Relaxed structures: I4/mmm Ba2ZrO4(001) on F-43m InAs(110)

3 cells of Ba2ZrO4(001) on 2 of InAs(110), with [010] along [1-10]; the film is strained by +2.9% and −2.9% in the plane and +0.2% along its normal. The learned potential PET-MAD placed the film on the substrate, for up to three pairs of terminations. DFT then relaxed up to 6 Å on each side of the interface, with the rest of the substrate held and the rest of the film rigid, and the same atoms of each slab alone.

The strained slab of I4/mmm Ba2ZrO4(001) alone (18 Ba, 36 O and 9 Zr atoms), relaxed in r2SCAN+rVV10:
63
Lattice="4.3047 0 0 0 12.1754 0 0 0 30.72" pbc="T T F"
O 4.158 0.011 6.555
O 4.159 4.069 6.555
O 4.158 8.127 6.555
Ba 2.253 2.039 6.657
Ba 2.252 6.097 6.657
Ba 2.253 10.155 6.657
Zr 0.005 0.01 8.621
O 2.086 0.01 8.614
O 4.173 2.039 8.639
Zr 0.005 4.069 8.622
O 2.087 4.069 8.614
O 4.172 6.098 8.64
Zr 0.005 8.127 8.621
O 2.086 8.127 8.613
O 4.173 10.156 8.639
Ba 2.152 2.039 10.633
Ba 2.153 6.097 10.633
Ba 2.152 10.156 10.633
O 4.232 0.01 10.759
O 4.232 4.07 10.759
O 4.232 8.127 10.759
O 2.14 2.037 13.239
O 2.14 6.096 13.239
O 2.14 10.154 13.239
Ba 4.293 0.008 13.371
Ba 4.293 4.066 13.371
Ba 4.293 8.125 13.371
O 2.14 0.008 15.36
Zr 2.141 2.037 15.36
O 4.293 2.037 15.36
O 2.14 4.066 15.36
Zr 2.141 6.095 15.36
O 4.293 6.096 15.36
O 2.14 8.125 15.36
Zr 2.141 10.154 15.36
O 4.293 10.154 15.36
Ba 4.293 0.008 17.349
Ba 4.293 4.066 17.349
Ba 4.293 8.125 17.349
O 2.14 2.038 17.482
O 2.14 6.096 17.482
O 2.14 10.155 17.482
O 4.287 0.017 19.946
O 4.287 4.075 19.946
O 4.287 8.134 19.946
Ba 2.137 2.038 20.085
Ba 2.137 6.097 20.085
Ba 2.137 10.155 20.085
O 2.128 0.009 22.109
Zr 4.293 0.011 22.097
O 4.261 2.041 22.069
O 2.128 4.068 22.109
Zr 4.293 4.069 22.097
O 4.261 6.1 22.069
O 2.128 8.126 22.109
Zr 4.293 8.128 22.097
O 4.261 10.158 22.069
Ba 2.145 2.041 24.045
Ba 2.145 6.1 24.045
Ba 2.145 10.158 24.045
O 4.28 0.013 24.16
O 4.28 4.071 24.16
O 4.28 8.13 24.16
